Relaxed structures: R-3c PrAlO3(11-20) on I-42d CuGaS2(110)

2 cells of PrAlO3(11-20) on 2 of CuGaS2(110), with [2-201] along [1-10]; the film is strained by −0.1% and −1.5% in the plane and +0.4% along its normal. The learned potential PET-MAD placed the film on the substrate, for up to three pairs of terminations. DFT then relaxed up to 6 Å on each side of the interface, with the rest of the substrate held and the rest of the film rigid, and the same atoms of each slab alone.

The interface (28 Al, 24 Cu, 24 Ga, 84 O, 28 Pr and 48 S atoms), relaxed in r2SCAN+rVV10:
236
Lattice="4.3727 6.0972 0 -8.5019 6.0972 0 0 0 56" pbc="T T F"
S -3.189 2.337 7.559
S -5.254 8.434 7.559
S -7.486 5.406 7.883
S -1.048 5.406 7.883
Cu -1.369 3.237 8.412
Ga -5.573 6.471 8.404
Ga 0.864 6.471 8.404
Cu -3.434 9.334 8.412
Cu -6.149 8.968 9.58
Cu 0.289 8.968 9.58
S 0.088 2.283 9.791
S -4.242 5.25 9.758
S 2.195 5.25 9.758
Ga -2.126 6.092 9.756
Ga 4.312 6.092 9.756
S -1.976 8.38 9.791
S -3.174 2.287 11.624
Ga -1.013 3.061 11.635
S -7.455 5.346 11.642
S -1.018 5.346 11.642
Cu -5.294 6.093 11.62
Cu 1.143 6.093 11.62
S -5.239 8.384 11.624
Ga -3.078 9.158 11.635
Cu 0 0 13.511
S 0.029 2.285 13.512
Ga -4.251 3.049 13.511
Ga 2.186 3.049 13.511
S -4.22 5.337 13.509
S 2.218 5.337 13.509
Cu -2.065 6.097 13.511
S -2.035 8.382 13.512
S -3.187 2.288 15.388
Cu -1.032 3.049 15.386
S -1.003 5.334 15.385
Ga -5.283 6.097 15.386
Ga 1.154 6.097 15.386
S -5.252 8.385 15.388
Cu -3.097 9.146 15.386
S -3.067 11.431 15.385
Ga 0 0 17.262
S 0.031 2.288 17.26
Cu -4.251 3.049 17.262
Cu 2.186 3.049 17.262
S -4.221 5.334 17.264
S 2.216 5.334 17.264
Ga -2.065 6.097 17.262
S -2.033 8.385 17.26
Ga -1.032 3.049 19.138
S -7.438 5.337 19.14
S -1.001 5.337 19.14
Cu -5.283 6.097 19.138
Cu 1.154 6.097 19.138
S -5.254 8.382 19.136
S 1.183 8.382 19.136
Ga -3.097 9.146 19.138
Cu 0 0 21.014
S 0.029 2.285 21.016
Ga -4.251 3.049 21.014
Ga 2.186 3.049 21.014
S -4.22 5.337 21.012
S 2.218 5.337 21.012
Cu -2.065 6.097 21.014
S -2.035 8.382 21.016
S -3.187 2.288 22.891
Cu -1.032 3.049 22.89
S -1.003 5.334 22.888
Ga -5.283 6.097 22.89
Ga 1.154 6.097 22.89
S -5.252 8.385 22.891
Cu -3.097 9.146 22.89
S -3.067 11.431 22.888
S -2.022 8.382 24.749
S 0.036 2.294 24.768
Cu -4.252 3.059 24.757
Cu 2.182 3.062 24.755
S -4.231 5.334 24.773
S 2.21 5.337 24.765
Ga -2.073 6.09 24.768
Ga 4.369 6.098 24.77
Ga -1.027 3.057 26.643
Cu 1.125 6.063 26.649
S -5.229 8.339 26.59
S 1.203 8.353 26.607
Ga -3.09 9.16 26.608
S -1.035 5.345 26.666
Cu -5.293 6.053 26.681
S -3.088 11.444 26.661
Ga -4.154 3.139 28.431
Ga -6.265 9.164 28.412
S 0.034 2.298 28.535
S 2.15 5.326 28.518
S -2.001 8.412 28.48
S -4.305 5.374 28.604
Cu -2.169 6.116 28.551
Cu 4.283 6.099 28.555
O -3.322 2.491 30.009
O -5.485 8.468 29.988
O -1.099 5.306 30.143
O -7.452 5.427 30.166
Pr 0.901 6.265 30.968
Pr -3.332 9.325 31.003
Pr -1.24 3.213 31.192
Pr -5.501 6.251 31.171
O -1.131 7.755 31.209
O 3.142 4.666 31.28
O 0.846 1.719 31.445
Al 2.09 3.152 31.384
Al 4.264 6.149 31.367
Al -2.14 6.178 31.355
Al -0.005 9.223 31.393
O -3.387 4.734 31.497
O 2.919 6.967 32.328
O -1.349 10.037 32.321
O 0.908 4.142 32.36
O -3.31 7.177 32.377
O 0.878 8.496 32.742
O -5.432 8.594 32.695
O -1.193 5.606 32.759
O -3.388 11.598 32.807
O -1.154 3.142 33.692
O -5.392 6.18 33.709
Al -2.275 1.641 33.891
Al -6.531 4.703 33.908
Al -0.103 4.696 33.906
Pr 3.084 4.714 33.895
Al -4.348 7.729 33.893
Pr -1.174 7.758 33.9
Pr 0.968 1.621 33.957
Pr -3.275 4.681 33.964
O 1.022 6.201 34.132
O -3.241 9.258 34.112
O -1.063 0.938 35.155
O 0.92 3.794 35.209
O -5.322 3.983 35.159
O -3.322 6.849 35.211
O -3.17 2.489 35.333
O -1.218 5.284 35.304
O -5.473 8.341 35.28
O -7.414 5.533 35.358
O 3.138 4.685 36.368
O -1.113 7.733 36.368
Al -0.141 0.111 36.592
Al -4.392 3.16 36.592
Pr -1.173 3.158 36.593
Al 2.045 3.16 36.592
Pr -5.424 6.207 36.593
Al -2.206 6.208 36.592
Pr 1.013 6.206 36.593
Pr -3.238 9.255 36.593
O 0.952 1.636 36.816
O -3.299 4.684 36.816
O -1.044 5.56 37.897
O 3.066 6.857 37.896
O -5.295 8.608 37.897
O -1.185 9.905 37.896
O 1.083 4.037 37.964
O -3.168 7.085 37.964
O 0.94 8.38 37.966
O -3.311 11.429 37.966
O -1.174 3.16 39.045
O -5.425 6.209 39.045
Al -2.267 1.636 39.27
Pr 0.952 1.633 39.27
Al -6.518 4.684 39.27
Pr -3.299 4.682 39.27
Al -0.081 4.684 39.27
Pr 3.139 4.683 39.271
Al -4.331 7.733 39.27
Pr -1.112 7.731 39.271
O 1.013 6.208 39.493
O -3.238 9.257 39.493
O -1.105 0.987 40.575
O -3.229 2.512 40.642
O 0.879 3.807 40.644
O -5.355 4.035 40.575
O -1.246 5.332 40.573
O -7.48 5.561 40.642
O -3.372 6.856 40.644
O -5.497 8.381 40.573
O 3.138 4.685 41.723
O -1.113 7.733 41.723
Al -0.141 0.111 41.947
Al -4.392 3.16 41.947
Pr -1.173 3.158 41.948
Al 2.045 3.16 41.947
Pr -5.424 6.207 41.948
Al -2.206 6.208 41.947
Pr 1.013 6.206 41.948
Pr -3.238 9.255 41.948
O 0.952 1.636 42.171
O -3.299 4.684 42.171
O -1.019 5.509 43.218
O -5.27 8.558 43.218
O 3.101 6.852 43.307
O 0.982 8.379 43.264
O -1.15 9.9 43.307
O -3.269 11.427 43.264
O 1.111 4.003 43.352
O -3.141 7.051 43.352
O -1.136 3.134 44.478
O -5.387 6.183 44.478
Al -2.27 1.628 44.645
Pr 0.92 1.646 44.616
Al -6.521 4.677 44.645
Pr -3.331 4.695 44.616
Al -0.071 4.686 44.647
Al -4.322 7.735 44.647
Pr 3.134 4.691 44.655
Pr -1.117 7.739 44.655
O 0.996 6.22 44.815
O -3.255 9.268 44.815
O -3.316 2.545 45.849
O -1.298 5.411 45.82
O -7.567 5.594 45.849
O -5.548 8.46 45.82
O -1.19 0.945 46.098
O 0.893 3.898 46.133
O -5.441 3.994 46.098
O -3.358 6.947 46.133
Al -0.002 0.049 47.281
Al 2.137 3.046 47.273
Al -4.253 3.098 47.281
Al -2.114 6.095 47.273
Pr -1.221 3.185 47.439
O 3.039 4.757 47.362
Pr -5.472 6.234 47.439
Pr 0.965 6.238 47.392
O -1.212 7.806 47.362
Pr -3.286 9.287 47.392
O 0.804 1.733 47.592
O -3.447 4.782 47.592
O -0.884 5.285 48.368
O -5.135 8.334 48.368
O 1.28 8.292 48.386
O -2.971 11.341 48.386

The strained slab of R-3c PrAlO3(11-20) alone (28 Al, 84 O and 28 Pr atoms), relaxed in r2SCAN+rVV10:
140
Lattice="4.3727 6.0972 0 -8.5019 6.0972 0 0 0 32" pbc="T T F"
O -3.08 2.247 6.933
O -0.928 5.234 6.912
O -7.331 5.296 6.933
O -5.179 8.283 6.912
O 2.951 4.802 7.664
O -1.3 7.85 7.664
Pr -1.225 3.186 7.912
Pr -5.476 6.234 7.912
Pr 0.952 6.237 7.863
Pr -3.299 9.286 7.863
O 0.836 1.712 7.986
Al 2.186 3.109 7.999
O -3.415 4.761 7.987
Al 4.305 6.081 8.009
Al -2.065 6.157 7.999
Al 0.054 9.13 8.009
O 1 4.016 9.198
O 3.051 6.923 9.163
O -3.251 7.064 9.197
O -1.2 9.972 9.163
O -1.112 5.649 9.434
O -5.363 8.698 9.434
O 0.834 8.415 9.467
O -3.417 11.463 9.467
O -1.233 3.191 10.392
O -5.484 6.24 10.392
Al -2.282 1.643 10.634
Pr 0.926 1.651 10.617
Al -6.533 4.691 10.634
Pr -3.325 4.699 10.617
Al -0.107 4.686 10.635
Al -4.358 7.735 10.635
Pr 3.071 4.714 10.66
Pr -1.18 7.763 10.66
O 1.044 6.177 10.857
O -3.208 9.225 10.857
O -1.072 0.991 11.909
O -5.322 4.039 11.909
O 0.867 3.777 11.958
O -1.242 5.315 12.008
O -3.384 6.825 11.958
O -5.493 8.364 12.008
O -3.209 2.483 12.059
O -7.46 5.532 12.059
O 3.111 4.694 13.098
O -1.14 7.743 13.098
Al -0.169 0.121 13.323
Al -4.42 3.169 13.323
Pr -1.201 3.168 13.324
Al 2.018 3.169 13.323
Pr -5.451 6.216 13.324
Al -2.233 6.218 13.323
Pr 0.986 6.215 13.323
Pr -3.265 9.264 13.323
O 0.925 1.645 13.546
O -3.326 4.694 13.546
O -1.071 5.569 14.628
O 3.039 6.866 14.626
O -5.322 8.618 14.628
O -1.212 9.915 14.626
O 1.056 4.046 14.695
O -3.195 7.095 14.695
O 0.913 8.39 14.697
O -3.338 11.438 14.697
O -1.201 3.17 15.776
O -5.452 6.218 15.776
Al -2.294 1.645 16
Pr 0.925 1.642 16.001
Al -6.545 4.694 16
Pr -3.326 4.691 16.001
Al -0.108 4.694 16
Pr 3.111 4.692 16.001
Al -4.359 7.742 16
Pr -1.14 7.741 16.001
O 0.986 6.218 16.224
O -3.265 9.267 16.224
O -1.132 0.996 17.305
O -5.383 4.045 17.305
O -1.273 5.342 17.304
O -5.524 8.39 17.304
O -3.256 2.522 17.372
O 0.852 3.817 17.374
O -7.507 5.57 17.372
O -3.399 6.865 17.374
O 3.111 4.694 18.453
O -1.14 7.743 18.453
Al -0.169 0.121 18.678
Al -4.42 3.169 18.678
Pr -1.201 3.168 18.679
Al 2.018 3.169 18.678
Pr -5.451 6.216 18.679
Al -2.233 6.218 18.678
Pr 0.986 6.215 18.678
Pr -3.265 9.264 18.678
O 0.925 1.645 18.901
O -3.326 4.694 18.901
O -1.046 5.519 19.948
O -5.297 8.568 19.948
O 3.074 6.861 20.037
O 0.955 8.388 19.994
O -1.177 9.91 20.037
O -3.296 11.437 19.994
O 1.083 4.012 20.082
O -3.168 7.061 20.082
O -1.163 3.143 21.209
O -5.414 6.192 21.209
Pr 0.892 1.655 21.346
Pr -3.358 4.704 21.346
Al -0.098 4.696 21.377
Pr 3.106 4.7 21.386
Al -4.349 7.745 21.377
Pr -1.145 7.749 21.386
Al 2.076 7.735 21.376
Al -2.175 10.784 21.376
O 0.969 6.229 21.546
O -3.282 9.278 21.546
O -3.343 2.554 22.58
O -1.325 5.42 22.55
O -7.594 5.603 22.58
O -5.576 8.469 22.55
O -1.217 0.955 22.829
O -5.468 4.003 22.829
O 0.866 3.907 22.864
O -3.385 6.956 22.864
Al -0.029 0.059 24.011
Al -4.28 3.107 24.011
Al 2.11 3.056 24.003
Al -2.141 6.105 24.003
O 3.012 4.767 24.093
Pr 0.938 6.248 24.123
O -1.239 7.815 24.093
Pr -3.313 9.296 24.123
Pr -1.248 3.194 24.169
Pr -5.499 6.243 24.169
O 0.777 1.742 24.323
O -3.474 4.791 24.323
O -0.911 5.295 25.098
O -5.162 8.343 25.098
O 1.252 8.302 25.116
O -2.999 11.35 25.116

The interface (28 Al, 24 Cu, 24 Ga, 84 O, 28 Pr and 48 S atoms), relaxed in r2SCAN+rVV10:
236
Lattice="4.3727 6.0972 0 -8.5019 6.0972 0 0 0 56" pbc="T T F"
S -3.189 2.337 7.477
S -5.254 8.434 7.477
S -7.486 5.406 7.801
S -1.048 5.406 7.801
Cu -1.369 3.237 8.33
Ga -5.573 6.471 8.322
Ga 0.864 6.471 8.322
Cu -3.434 9.334 8.33
Cu -6.149 8.968 9.498
Cu 0.289 8.968 9.498
S 0.088 2.283 9.709
S -4.242 5.25 9.676
S 2.195 5.25 9.676
Ga -2.126 6.092 9.674
Ga 4.312 6.092 9.674
S -1.976 8.38 9.709
S -3.174 2.287 11.543
Cu -5.294 6.093 11.538
Cu 1.143 6.093 11.538
S -5.239 8.384 11.543
Ga -1.013 3.061 11.553
S -7.455 5.346 11.56
S -1.018 5.346 11.56
Ga -3.078 9.158 11.553
Cu 0 0 13.429
S 0.029 2.285 13.431
Ga -4.251 3.049 13.429
Ga 2.186 3.049 13.429
S -4.22 5.337 13.427
S 2.218 5.337 13.427
Cu -2.065 6.097 13.429
S -2.035 8.382 13.431
S -3.187 2.288 15.306
Cu -1.032 3.049 15.305
S -1.003 5.334 15.303
Ga -5.283 6.097 15.305
Ga 1.154 6.097 15.305
S -5.252 8.385 15.306
Cu -3.097 9.146 15.305
S -3.067 11.431 15.303
Ga 0 0 17.18
S 0.031 2.288 17.179
Cu -4.251 3.049 17.18
Cu 2.186 3.049 17.18
S -4.221 5.334 17.182
S 2.216 5.334 17.182
Ga -2.065 6.097 17.18
S -2.033 8.385 17.179
Ga -1.032 3.049 19.056
S -7.438 5.337 19.058
S -1.001 5.337 19.058
Cu -5.283 6.097 19.056
Cu 1.154 6.097 19.056
S -5.254 8.382 19.054
S 1.183 8.382 19.054
Ga -3.097 9.146 19.056
Cu 0 0 20.932
S 0.029 2.285 20.934
Ga -4.251 3.049 20.932
Ga 2.186 3.049 20.932
S -4.22 5.337 20.93
S 2.218 5.337 20.93
Cu -2.065 6.097 20.932
S -2.035 8.382 20.934
S -3.187 2.288 22.809
Cu -1.032 3.049 22.808
S -1.003 5.334 22.806
Ga -5.283 6.097 22.808
Ga 1.154 6.097 22.808
S -5.252 8.385 22.809
Cu -3.097 9.146 22.808
S -3.067 11.431 22.806
Cu 2.079 3.133 24.598
S -4.169 5.258 24.632
S -1.95 8.356 24.617
Ga -0.017 0.027 24.662
S -0.037 2.308 24.703
S 2.188 5.399 24.725
Ga -2.035 6.071 24.705
Cu 0.231 9.053 24.859
Cu -5.274 6.098 26.407
S -5.28 8.361 26.367
Ga -3.156 9.099 26.377
S -3.029 11.392 26.495
Ga -1.033 3.079 26.642
S -0.938 5.354 26.582
Cu 1.224 6.128 26.721
S -3.223 2.349 26.912
Cu 4.041 6.168 27.985
S -4.163 5.713 28.343
S -2.188 8.344 28.286
S 0.193 2.233 28.379
Ga -4.735 3.586 28.396
Ga -6.086 9.022 28.365
S 2.187 5.123 28.529
Cu -1.904 6.038 28.574
O -5.197 8.437 29.99
O -0.82 5.307 30.125
O -5.319 3.818 30.289
O -1.291 0.942 30.486
Pr -5.191 6.114 31.04
Pr -0.947 3.08 31.108
Pr 1.19 6.07 31.213
Pr -3.034 9.136 31.171
O -3.038 4.502 31.296
O -7.31 7.586 31.261
Al -1.891 5.986 31.392
Al -6.165 9.061 31.413
Al -0.047 0.116 31.46
Al -4.221 3.113 31.526
O -0.842 7.609 31.476
O -5.097 10.645 31.485
O -7.112 5.242 32.278
O -3.249 6.906 32.253
O 1.02 3.835 32.359
O -2.895 2.227 32.463
O -5.314 8.37 32.81
O -5.013 3.758 32.946
O -1.094 5.364 32.88
O -0.704 0.661 33.018
O 1.263 6.061 33.818
O -2.996 9.118 33.755
Al -2.006 1.476 33.999
Al -6.271 4.535 33.97
Pr -3.038 4.535 34.029
Al 0.15 4.577 33.989
Pr -7.279 7.612 34.025
Al -4.094 7.621 33.958
Pr -0.85 7.599 34.006
Pr -5.123 10.645 33.999
O -0.921 3.034 34.17
O -5.18 6.085 34.151
O 1.382 3.821 35.209
O -2.867 6.876 35.185
O 1.129 8.326 35.225
O -3.127 11.376 35.189
O -4.975 8.418 35.435
O -0.728 5.365 35.459
O 3.219 6.801 35.504
O -1.033 9.843 35.476
O -3.054 4.549 36.456
O -7.305 7.597 36.456
Al -4.148 3.025 36.68
Pr -0.929 3.027 36.681
Al -8.399 6.073 36.68
Pr -5.18 6.076 36.681
Al -1.961 6.073 36.68
Pr 1.257 6.075 36.681
Al -6.212 9.122 36.68
Pr -2.994 9.123 36.681
O -0.869 7.598 36.903
O -5.12 10.646 36.903
O -2.983 2.376 37.983
O 1.127 3.674 37.985
O -7.234 5.425 37.983
O -3.123 6.722 37.985
O -0.856 0.853 38.054
O -5.107 3.901 38.054
O -0.999 5.197 38.052
O -5.25 8.245 38.052
O 1.258 6.073 39.133
O -2.993 9.122 39.133
Al -2.022 1.5 39.358
Al -6.273 4.549 39.358
Al 0.164 4.549 39.357
Pr -3.055 4.551 39.359
Pr -7.306 7.599 39.359
Al -4.087 7.597 39.357
Pr -0.868 7.6 39.358
Pr -5.119 10.649 39.358
O -0.929 3.025 39.581
O -5.18 6.073 39.581
O 1.329 3.901 40.661
O -0.795 5.426 40.732
O 3.313 6.721 40.73
O -2.922 6.949 40.661
O 1.188 8.246 40.663
O -5.046 8.474 40.732
O -0.938 9.77 40.73
O -3.063 11.295 40.663
O -3.054 4.549 41.811
O -7.305 7.597 41.811
Al -4.148 3.025 42.035
Pr -0.929 3.027 42.036
Al -8.399 6.073 42.035
Pr -5.18 6.076 42.036
Al -1.961 6.073 42.035
Pr 1.257 6.075 42.036
Al -6.212 9.122 42.035
Pr -2.994 9.123 42.036
O -0.869 7.598 42.258
O -5.12 10.646 42.258
O -2.935 2.308 43.272
O 1.077 3.74 43.273
O -7.186 5.356 43.272
O -3.174 6.788 43.273
O -0.821 0.781 43.477
O -5.072 3.829 43.477
O -1.033 5.269 43.475
O -5.284 8.318 43.475
O 1.26 6.071 44.593
O -2.991 9.12 44.593
Al -2.015 1.507 44.732
Al 0.159 4.541 44.732
Al -6.266 4.555 44.732
Pr -3.054 4.551 44.744
Pr -7.305 7.599 44.744
Al -4.091 7.59 44.732
Pr -0.867 7.601 44.71
Pr -5.118 10.649 44.71
O -0.928 3.025 44.878
O -5.179 6.073 44.878
O 1.376 3.771 45.855
O -2.875 6.82 45.855
O 1.141 8.37 45.856
O -3.11 11.419 45.856
O -0.783 5.314 46.307
O 3.305 6.832 46.303
O -5.035 8.363 46.307
O -0.946 9.881 46.303
Al -3.993 2.887 47.356
Al 2.142 3.161 47.355
O -3.052 4.547 47.411
Al -8.244 5.936 47.356
Al -2.109 6.21 47.355
O -7.303 7.596 47.411
Pr -0.925 3.026 47.474
Pr -5.176 6.074 47.474
Pr 1.26 6.075 47.548
Pr -2.991 9.124 47.548
O -0.867 7.599 47.591
O -5.118 10.648 47.591
O -2.791 2.088 48.472
O 0.937 3.96 48.471
O -7.042 5.136 48.472
O -3.314 7.008 48.471

The strained slab of R-3c PrAlO3(11-20) alone (28 Al, 84 O and 28 Pr atoms), relaxed in r2SCAN+rVV10:
140
Lattice="4.3727 6.0972 0 -8.5019 6.0972 0 0 0 32" pbc="T T F"
O -1.254 0.911 6.92
O -5.505 3.959 6.92
O -0.605 5.144 6.92
O -4.856 8.193 6.92
O -3.055 4.552 7.803
O -7.306 7.601 7.802
Pr -0.93 3.028 7.858
Pr -5.181 6.076 7.858
Pr 1.257 6.076 7.929
Pr -2.994 9.125 7.929
Al -0.049 0.124 8.017
Al -4.3 3.173 8.017
Al -1.81 5.931 8.017
O -0.869 7.601 8.014
Al -6.061 8.979 8.017
O -5.12 10.649 8.014
O -2.949 2.267 9.048
O 1.089 3.789 9.049
O -7.2 5.315 9.048
O -3.162 6.838 9.049
O -0.782 0.724 9.54
O -5.033 3.772 9.54
O -1.078 5.331 9.54
O -5.329 8.38 9.54
O 1.257 6.076 10.445
O -2.994 9.125 10.445
Al -2.026 1.491 10.636
Al -6.277 4.54 10.636
Al 0.167 4.564 10.636
Al -4.084 7.612 10.636
Pr -0.869 7.6 10.615
Pr -5.12 10.649 10.615
Pr -3.055 4.552 10.658
Pr -7.306 7.601 10.658
O -0.93 3.027 10.791
O -5.181 6.076 10.791
O 1.386 3.83 11.859
O -2.865 6.879 11.859
O 1.126 8.322 11.859
O -3.125 11.371 11.859
O -0.72 5.361 12.105
O 3.233 6.792 12.105
O -4.971 8.409 12.105
O -1.018 9.84 12.105
O -3.055 4.551 13.098
O -7.306 7.6 13.098
Al -4.149 3.027 13.322
Pr -0.93 3.03 13.323
Al -8.399 6.076 13.322
Pr -5.181 6.078 13.323
Al -1.962 6.076 13.323
Pr 1.256 6.077 13.323
Al -6.213 9.124 13.323
Pr -2.995 9.126 13.323
O -0.869 7.6 13.546
O -5.12 10.649 13.546
O -2.983 2.379 14.626
O 1.127 3.676 14.628
O -7.234 5.428 14.626
O -3.124 6.725 14.628
O -0.857 0.855 14.697
O -5.108 3.904 14.697
O -1 5.199 14.694
O -5.251 8.248 14.694
O 1.257 6.075 15.775
O -2.994 9.124 15.775
Al -2.023 1.503 16
Al -6.274 4.552 16
Pr -3.056 4.553 16.001
Al 0.163 4.551 16
Pr -7.307 7.602 16.001
Al -4.088 7.6 16
Pr -0.869 7.603 16.001
Pr -5.12 10.651 16.001
O -0.93 3.027 16.223
O -5.181 6.076 16.223
O 1.328 3.903 17.303
O -2.923 6.952 17.303
O 1.188 8.249 17.305
O -3.063 11.298 17.305
O -0.796 5.428 17.374
O 3.312 6.723 17.372
O -5.047 8.477 17.374
O -0.939 9.772 17.372
O -3.055 4.551 18.453
O -7.306 7.6 18.453
Al -4.149 3.027 18.677
Pr -0.93 3.03 18.678
Al -8.399 6.076 18.677
Pr -5.181 6.078 18.678
Al -1.962 6.076 18.678
Pr 1.256 6.077 18.679
Al -6.213 9.124 18.678
Pr -2.995 9.126 18.679
O -0.869 7.6 18.901
O -5.12 10.649 18.901
O -2.936 2.31 19.915
O 1.076 3.742 19.916
O -7.186 5.359 19.915
O -3.175 6.791 19.916
O -0.822 0.783 20.119
O -5.073 3.832 20.119
O -1.034 5.272 20.117
O -5.285 8.32 20.117
O 1.259 6.074 21.235
O -2.992 9.122 21.235
Al -2.016 1.509 21.375
Al 0.159 4.544 21.374
Al -6.267 4.558 21.375
Pr -3.055 4.553 21.386
Pr -7.306 7.602 21.386
Al -4.092 7.592 21.374
Pr -0.868 7.603 21.353
Pr -5.119 10.652 21.353
O -0.929 3.027 21.521
O -5.18 6.076 21.521
O 1.375 3.774 22.497
O -2.876 6.822 22.497
O 1.14 8.373 22.498
O -3.111 11.422 22.498
O -0.784 5.317 22.949
O 3.304 6.835 22.945
O -5.035 8.365 22.949
O -0.947 9.883 22.945
Al -3.994 2.89 23.998
Al 2.141 3.164 23.998
Al -8.245 5.939 23.998
Al -2.11 6.212 23.998
Pr -0.926 3.028 24.117
O -3.053 4.55 24.054
Pr -5.176 6.077 24.117
O -7.303 7.598 24.054
Pr 1.259 6.078 24.19
O -0.868 7.602 24.233
Pr -2.992 9.126 24.19
O -5.119 10.65 24.233
O -2.792 2.09 25.114
O 0.936 3.962 25.113
O -7.043 5.139 25.114
O -3.315 7.011 25.113
